Relaxed surfaces of OsNiZr2Sb2 (P-4m2)

Miller indices refer to the conventional cell with roughly a = 4.4 Å, c = 6.2 Å. A slab's termination, or an adsorbate's site, needn't be the most stable one. Unless it was free, the lattice is the bulk crystal's, which may come from another functional.

A (001) slab (6 Ni, 6 Os, 12 Sb and 12 Zr atoms), relaxed in r2SCAN with the first 22 atoms held:
36
Lattice="4.4053 0 0 0 8.8107 0 0 0 33.722" pbc="T T F"
Zr 2.203 0 12.228
Sb 0 2.203 12.189
Zr 2.203 4.405 12.228
Sb 0 6.608 12.189
Ni 2.203 2.203 13.741
Ni 2.203 6.608 13.741
Sb 2.203 0 15.292
Zr 0 2.203 15.253
Sb 2.203 4.405 15.292
Zr 0 6.608 15.253
Os 0 0 16.861
Os 0 4.405 16.861
Sb 0 2.203 18.43
Sb 0 6.608 18.43
Zr 2.203 0 18.469
Zr 2.203 4.405 18.469
Ni 2.203 2.203 19.981
Ni 2.203 6.608 19.981
Sb 2.203 0 21.533
Zr 0 2.203 21.494
Sb 2.203 4.405 21.533
Zr 0 6.608 21.494
Ni 2.203 2.203 7.84
Sb 2.203 4.457 8.952
Sb 2.203 8.759 8.952
Zr 0 2.203 9.101
Zr 0 6.608 9.051
Os 0 4.435 10.649
Os 0 8.781 10.649
Os 0 4.41 23.071
Os 0 8.806 23.071
Zr 2.203 0.081 24.651
Zr 2.203 4.324 24.651
Sb 0 2.203 24.755
Sb 0 6.608 24.755
Ni 2.203 6.608 25.888

A (001) slab (6 Ni, 6 Os, 12 Sb and 12 Zr atoms), relaxed in r2SCAN:
36
Lattice="6.2301 0 0 0 6.2301 0 0 0 33.722" pbc="T T F"
Ni 3.115 0 7.85
Sb 1.525 1.59 8.943
Sb 4.706 4.64 8.943
Zr 4.692 1.577 9.079
Zr 1.538 4.653 9.079
Os 0 0 10.648
Os 3.115 3.115 10.648
Zr 1.563 1.552 12.204
Sb 4.678 1.563 12.208
Sb 1.552 4.667 12.208
Zr 4.667 4.678 12.204
Ni 3.115 0 13.739
Ni 0 3.115 13.739
Sb 1.557 1.558 15.284
Zr 4.672 1.557 15.259
Zr 1.558 4.673 15.259
Sb 4.673 4.672 15.284
Os 0 0 16.861
Os 3.115 3.115 16.861
Sb 4.672 1.557 18.438
Sb 1.558 4.673 18.438
Zr 1.557 1.558 18.463
Zr 4.673 4.672 18.463
Ni 3.115 0 19.983
Ni 0 3.115 19.983
Sb 1.563 1.552 21.514
Zr 4.678 1.563 21.518
Zr 1.552 4.667 21.518
Sb 4.667 4.678 21.514
Os 0 0 23.074
Os 3.115 3.115 23.074
Zr 1.577 1.538 24.643
Zr 4.653 4.692 24.643
Sb 4.64 1.525 24.779
Sb 1.59 4.706 24.779
Ni 0 3.115 25.872

A (001) slab (3 Ni, 3 Os, 6 Sb and 6 Zr atoms), relaxed in r2SCAN with the first 9 atoms held:
18
Lattice="4.4053 0 0 0 4.4053 0 0 0 32.2097" pbc="T T F"
Sb 2.203 0 12.189
Zr 0 2.203 12.228
Ni 2.203 2.203 13.741
Zr 2.203 0 15.253
Sb 0 2.203 15.292
Os 0 0 16.861
Sb 2.203 0 18.43
Zr 0 2.203 18.469
Ni 2.203 2.203 19.981
Ni 2.203 2.203 7.782
Sb 0 2.203 8.953
Zr 2.203 0 9.07
Os 0 0 10.654
Zr 2.203 0 21.508
Sb 0 2.203 21.516
Os 0 0 23.077
Zr 0 2.203 24.637
Sb 2.203 0 24.763

A (100) slab (4 Ni, 4 Os, 8 Sb and 8 Zr atoms), relaxed in r2SCAN with the first 12 atoms held:
24
Lattice="4.4053 0 0 0 6.2407 0 0 0 30.4187" pbc="T T F"
Os 0 0 11.905
Zr 2.203 1.608 11.905
Sb 2.203 4.672 11.905
Sb 0 1.569 14.108
Ni 2.203 3.12 14.108
Zr 0 4.633 14.108
Os 0 0 16.311
Zr 2.203 1.608 16.311
Sb 2.203 4.672 16.311
Sb 0 1.569 18.513
Ni 2.203 3.12 18.513
Zr 0 4.633 18.513
Sb 2.203 4.554 7.319
Zr 2.203 1.523 7.584
Os 0 6.209 7.642
Zr 0 4.688 9.641
Sb 0 1.6 9.722
Ni 2.203 3.084 9.702
Zr 2.203 1.625 20.743
Sb 2.203 4.7 20.689
Os 0 6.202 20.74
Ni 2.203 3.177 22.726
Zr 0 4.731 22.867
Sb 0 1.62 23.022

A (101) slab (4 Ni, 4 Os, 8 Sb and 8 Zr atoms), relaxed in r2SCAN with the first 12 atoms held:
24
Lattice="4.4053 0 0 0 7.6389 0 0 0 27.629" pbc="T T F"
Sb 2.203 1.276 11.099
Sb 0 5.11 11.109
Os 0 2.558 12.004
Ni 2.203 6.377 12.004
Zr 2.203 3.872 12.931
Zr 0 7.613 12.876
Sb 0 2.569 14.708
Sb 2.203 6.375 14.698
Os 0 0.017 15.603
Ni 2.203 3.837 15.603
Zr 2.203 1.331 16.53
Zr 0 5.072 16.475
Sb 0 0.045 7.646
Sb 2.203 3.819 7.66
Os 0 5.138 8.397
Ni 2.203 1.277 8.475
Zr 0 2.521 9.273
Zr 2.203 6.425 9.325
Sb 0 0.05 18.318
Sb 2.203 3.819 18.321
Ni 2.203 1.313 19.198
Os 0 5.112 19.19
Zr 0 2.539 20.004
Zr 2.203 6.416 20.048

A (112) slab (5 Ni, 5 Os, 10 Sb and 10 Zr atoms), relaxed in r2SCAN:
30
Lattice="6.2301 0 0 0 8.8182 0 0 0 23.8857" pbc="T T F"
Sb 1.572 2.172 7.399
Sb 1.668 6.662 7.4
Zr 4.678 2.204 7.587
Os 6.179 4.455 7.689
Zr 4.713 6.64 7.657
Ni 0.016 8.813 7.738
Os 3.148 2.215 9.732
Zr 1.493 4.462 9.702
Ni 3.143 6.619 9.74
Zr 1.535 8.793 9.684
Sb 4.641 8.813 9.749
Sb 4.611 4.439 9.782
Os 6.226 0.015 11.943
Ni 6.2 4.424 11.943
Sb 1.554 6.604 11.935
Zr 4.677 6.601 11.922
Sb 1.554 2.244 11.95
Zr 4.677 2.247 11.964
Sb 4.641 0.035 14.137
Ni 3.143 2.229 14.145
Sb 4.611 4.409 14.104
Zr 1.535 0.055 14.201
Zr 1.493 4.386 14.184
Os 3.148 6.634 14.154
Ni 0.016 0.035 16.148
Zr 4.713 2.208 16.229
Os 6.179 4.393 16.197
Zr 4.678 6.644 16.299
Sb 1.668 2.186 16.486
Sb 1.572 6.676 16.487

A (201) slab (5 Ni, 5 Os, 10 Sb and 10 Zr atoms), relaxed in r2SCAN with the first 10 atoms held:
30
Lattice="4.4053 0 0 0 13.236 0 0 0 25.3985" pbc="T T F"
Os 0 4.419 11.132
Zr 2.203 5.935 11.667
Sb 0 12.516 11.654
Ni 2.203 0.743 12.171
Zr 0 2.169 12.674
Sb 2.203 8.824 12.687
Os 0 10.304 13.209
Sb 0 5.165 13.731
Zr 2.203 11.82 13.744
Ni 2.203 6.628 14.248
Sb 0 0.94 7.691
Ni 2.203 2.254 8.271
Zr 0 3.79 8.623
Sb 2.203 10.353 8.715
Os 0 11.825 9.04
Sb 0 6.669 9.487
Zr 2.203 0.077 9.601
Ni 2.203 8.114 10.133
Zr 0 9.476 10.581
Sb 2.203 2.985 10.671
Sb 2.203 1.473 14.791
Zr 0 8.086 14.799
Os 0 2.922 15.272
Zr 2.203 4.443 15.814
Sb 0 11.118 15.772
Ni 2.203 12.538 16.298
Zr 0 0.72 16.779
Sb 2.203 7.248 16.983
Os 0 8.914 17.213
Zr 2.203 10.322 17.727

A (113) slab (12 Ni, 12 Os, 24 Sb and 24 Zr atoms), relaxed in r2SCAN:
72
Lattice="6.2301 0 0 0 22.4747 0 0 0 25.3797" pbc="T T F"
Sb 1.66 1.375 7.719
Ni 0.041 21.876 7.74
Sb 4.791 12.577 7.824
Zr 4.701 1.313 8.034
Zr 1.666 12.453 8.113
Os 6.191 3.511 8.525
Os 3.062 14.697 8.556
Sb 1.672 5.724 8.666
Sb 4.78 16.926 8.681
Zr 4.713 5.63 8.921
Zr 1.591 16.837 8.943
Ni 6.229 7.735 9.407
Ni 3.113 18.939 9.414
Sb 4.619 21.078 9.538
Sb 1.496 9.849 9.593
Zr 4.599 10.012 9.596
Zr 1.528 21.214 9.636
Os 3.124 0.884 10.104
Os 0.016 12.102 10.141
Zr 1.491 3.093 10.491
Zr 4.611 14.326 10.524
Sb 4.61 3.062 10.579
Sb 1.494 14.282 10.619
Ni 3.14 5.207 10.956
Ni 0.021 16.428 10.98
Zr 1.541 7.314 11.35
Zr 4.644 18.546 11.348
Sb 4.653 7.378 11.388
Sb 1.519 18.598 11.404
Os 3.131 9.528 11.799
Os 6.222 20.76 11.799
Zr 4.661 0.444 12.245
Sb 1.534 0.479 12.261
Zr 1.551 11.676 12.29
Sb 4.653 11.719 12.284
Ni 6.19 2.612 12.673
Ni 3.075 13.842 12.707
Sb 1.538 4.735 13.095
Zr 4.666 4.778 13.089
Zr 1.546 16.01 13.135
Sb 4.649 15.974 13.118
Os 0.016 6.925 13.581
Os 3.107 18.168 13.581
Sb 1.538 9.075 13.991
Zr 4.656 9.14 14.03
Sb 4.634 20.33 13.975
Zr 1.529 20.383 14.031
Ni 3.136 0.026 14.399
Ni 0.025 11.246 14.423
Sb 4.609 2.172 14.761
Sb 1.495 13.391 14.801
Zr 1.496 2.127 14.856
Zr 4.606 13.361 14.889
Os 3.131 4.352 15.239
Os 0.009 15.57 15.276
Zr 4.643 17.715 15.743
Zr 1.484 6.442 15.783
Sb 4.611 6.604 15.787
Sb 1.504 17.85 15.841
Ni 3.114 8.718 15.973
Ni 6.228 19.989 15.966
Zr 4.706 22.091 16.437
Zr 1.598 10.823 16.459
Sb 4.787 10.729 16.713
Sb 1.665 22.002 16.698
Os 6.177 1.757 16.824
Os 3.075 12.943 16.855
Zr 4.781 4 17.266
Zr 1.586 15.141 17.346
Sb 1.676 3.876 17.555
Ni 3.156 17.053 17.64
Sb 4.775 15.079 17.661

A (110) slab (5 Ni, 5 Os, 10 Sb and 10 Zr atoms), relaxed in r2SCAN with the first 16 atoms held:
30
Lattice="6.2407 0 0 0 6.2301 0 0 0 30.5752" pbc="T T F"
Zr 1.608 1.558 12.173
Sb 4.672 1.558 12.173
Sb 1.569 4.673 12.173
Zr 4.633 4.673 12.173
Os 0 0 13.73
Ni 3.12 3.115 13.73
Sb 1.569 1.558 15.288
Zr 4.633 1.558 15.288
Zr 1.608 4.673 15.288
Sb 4.672 4.673 15.288
Ni 3.12 0 16.845
Os 0 3.115 16.845
Zr 1.608 1.558 18.403
Sb 4.672 1.558 18.403
Sb 1.569 4.673 18.403
Zr 4.633 4.673 18.403
Os 0 0 7.766
Sb 1.672 1.647 9.003
Sb 4.569 4.583 9.003
Zr 4.726 1.463 9.096
Zr 1.514 4.767 9.096
Ni 3.12 0 10.649
Os 0 3.115 10.63
Os 0 0 19.946
Ni 3.12 3.115 19.923
Zr 4.728 1.627 21.446
Zr 1.513 4.604 21.446
Sb 1.561 1.603 21.596
Sb 4.68 4.627 21.596
Ni 3.12 0 22.583
